Relaxed surfaces of MnGeRu2Ga2 (P4mm)

Miller indices refer to the conventional cell with roughly a = 3.0 Å, c = 9.3 Å. A slab's termination, or an adsorbate's site, needn't be the most stable one. Unless it was free, the lattice is the bulk crystal's, which may come from another functional.

A (001) slab (8 Ga, 4 Ge, 4 Mn and 8 Ru atoms, net moment 0.6 μB), relaxed in r2SCAN with the first 14 atoms held:
24
Lattice="3.0906 0 0 0 6.1585 0 0 0 31.9417" pbc="T T F"
Ga 1.545 1.54 11.637
Ga 1.545 4.619 11.637
Ru 0 0 13.115
Ru 0 3.079 13.115
Ga 1.545 1.54 14.429
Ga 1.545 4.619 14.429
Mn 0 0 15.971
Mn 0 3.079 15.971
Ge 1.545 1.54 17.498
Ge 1.545 4.619 17.498
Ru 0 0 18.792
Ru 0 3.079 18.792
Ga 1.545 1.54 20.398
Ga 1.545 4.619 20.398
Mn 0 3.079 7.282
Ge 1.545 1.524 8.739
Ge 1.545 4.635 8.739
Ru 0 0 10.04
Ru 0 3.079 10.115
Ru 0 0 21.787
Ru 0 3.079 21.844
Ga 1.545 1.595 23.23
Ga 1.545 4.564 23.23
Mn 0 0 24.589
